Relaxed crystal structures

HfCl2 (R3m), relaxed in HSE06+D3:
{"group": "R3m", "cell": {"a": 3.295, "c": 19.068}, "sites": [["Hf", "3a", 0, 0, 0], ["Cl", "3a", 0, 0, 0.2434], ["Cl", "3a", 0, 0, 0.4232]]}

HfBr2 (R3m), relaxed in HSE06+D3:
{"group": "R3m", "cell": {"a": 3.43, "c": 20.237}, "sites": [["Hf", "3a", 0, 0, 0], ["Br", "3a", 0, 0, 0.2429], ["Br", "3a", 0, 0, 0.4238]]}
